Relaxed structures: Fm-3m KBr(110) on P-3m1 CaZn2P2(10-11)

2 cells of KBr(110) on 2 of CaZn2P2(10-11), with [1-12] along [2-1-1-3]; the film is strained by +4.9% and −4.0% in the plane and −1.5% along its normal. The learned potential PET-MAD placed the film on the substrate, for up to three pairs of terminations. DFT then relaxed up to 6 Å on each side of the interface, with the rest of the substrate held and the rest of the film rigid, and the same atoms of each slab alone.

The interface (16 Br, 16 Ca, 16 K, 32 P and 32 Zn atoms), relaxed in r2SCAN+rVV10:
112
Lattice="2.0019 7.6242 0 -8.0074 0 0 0 0 56" pbc="T T F"
Zn -6.006 0.919 7.493
Zn -2.003 0.919 7.493
P -4.005 2.108 7.656
P -0.001 2.108 7.656
Ca -6.01 4.2 7.93
Ca -2.006 4.2 7.93
P -4.008 6.285 8.076
P -0.005 6.285 8.076
Zn -6.008 7.332 8.944
Zn -2.005 7.332 8.944
Zn -4.003 2.478 10.067
Zn 0.001 2.478 10.067
P -6.007 3.659 10.782
P -2.003 3.659 10.782
Ca -4.006 5.782 11.01
Ca -0.002 5.782 11.01
P -4.006 0.268 11.261
P -0.002 0.268 11.261
Zn -6.006 1.433 11.928
Zn -2.002 1.433 11.928
Zn -6.006 4.094 13.164
Zn -2.002 4.094 13.164
P -4.004 5.247 13.873
P 0 5.247 13.873
Ca -6.006 7.364 14.09
Ca -2.002 7.364 14.09
P -6.006 1.857 14.307
P -2.002 1.857 14.307
Zn -4.004 3.01 15.015
Zn 0 3.01 15.015
Zn -4.004 5.671 16.252
Zn 0 5.671 16.252
P -6.006 6.824 16.961
P -2.002 6.824 16.961
Ca -6.006 1.317 17.178
Ca -2.002 1.317 17.178
P -4.004 3.433 17.395
P 0 3.433 17.395
Zn -6.006 4.587 18.104
Zn -2.002 4.587 18.104
Zn -6.006 7.248 19.34
Zn -2.002 7.248 19.34
P -6.006 0.777 20.049
P -2.002 0.777 20.049
Ca -4.004 2.894 20.266
Ca 0 2.894 20.266
P -6.006 5.01 20.483
P -2.002 5.01 20.483
Zn -4.004 6.163 21.192
Zn 0 6.163 21.192
Zn -6.006 1.201 22.428
Zn -2.002 1.201 22.428
P -4.004 2.354 23.137
P 0 2.354 23.137
Ca -6.006 4.471 23.354
Ca -2.002 4.471 23.354
P -4.004 6.587 23.571
P 0 6.587 23.571
Zn -4.004 0.116 24.28
Zn 0 0.116 24.28
Zn -4.008 2.801 25.505
Zn -0.004 2.767 25.522
P -6.009 3.93 26.229
P -2.008 3.941 26.183
Ca 0.004 6.05 26.442
Ca -4.014 6.06 26.447
P -4.002 0.559 26.636
P 0 0.536 26.686
Zn -6.014 1.7 27.38
Zn -1.991 1.712 27.364
Zn -2.057 4.457 28.51
Zn -5.964 4.511 28.566
Ca -4.002 0.042 29.391
P -0.039 5.507 29.381
P -3.984 5.573 29.402
P -2.025 2.094 29.747
Ca 1.964 7.594 29.729
P -5.973 2.101 29.785
Zn -0.003 3.217 29.845
Zn -3.979 3.351 30.25
K -1.095 5.331 32.591
Br 1.456 7.31 32.688
Br -3.696 3.55 32.892
K -6.147 1.654 32.963
K -2.105 1.585 34.908
Br -2.574 7.28 34.918
Br 0.332 3.572 34.99
K -5.152 5.471 34.977
K -6.136 1.623 37.217
Br -3.633 3.529 37.217
K -1.131 5.435 37.217
Br 1.371 7.341 37.217
K -2.132 1.623 39.497
Br 0.37 3.529 39.497
K -5.135 5.435 39.497
Br -2.632 7.341 39.497
K -6.136 1.623 41.778
Br -3.633 3.529 41.778
K -1.131 5.435 41.778
Br 1.371 7.341 41.778
K -2.132 1.623 44.058
Br 0.37 3.529 44.058
K -5.135 5.435 44.058
Br -2.632 7.341 44.058
Br -3.625 3.536 46.335
Br 1.38 7.349 46.335
K -6.13 1.625 46.366
K -1.125 5.437 46.366
K -2.13 1.625 48.484
Br 0.377 3.529 48.538
K -5.133 5.437 48.484
Br -2.626 7.341 48.538

The strained slab of Fm-3m KBr(110) alone (16 Br and 16 K atoms), relaxed in r2SCAN+rVV10:
32
Lattice="2.0019 7.6242 0 -8.0074 0 0 0 0 30.24" pbc="T T F"
Br -3.658 3.531 7.206
Br 1.349 7.343 7.209
K -6.158 1.619 7.298
K -1.157 5.436 7.291
K -2.157 1.626 9.387
Br 0.347 3.531 9.448
K -5.16 5.439 9.389
Br -2.656 7.341 9.449
K -6.162 1.623 11.713
Br -3.66 3.529 11.713
K -1.158 5.435 11.713
Br 1.345 7.341 11.713
K -2.159 1.623 13.993
Br 0.344 3.529 13.993
K -5.161 5.435 13.993
Br -2.659 7.341 13.993
K -6.162 1.623 16.273
Br -3.66 3.529 16.273
K -1.158 5.435 16.273
Br 1.345 7.341 16.273
K -2.159 1.623 18.554
Br 0.344 3.529 18.554
K -5.161 5.435 18.554
Br -2.659 7.341 18.554
Br -3.652 3.536 20.831
Br 1.353 7.349 20.831
K -6.156 1.625 20.863
K -1.152 5.437 20.863
K -2.157 1.625 22.98
Br 0.35 3.529 23.034
K -5.16 5.437 22.98
Br -2.652 7.341 23.034
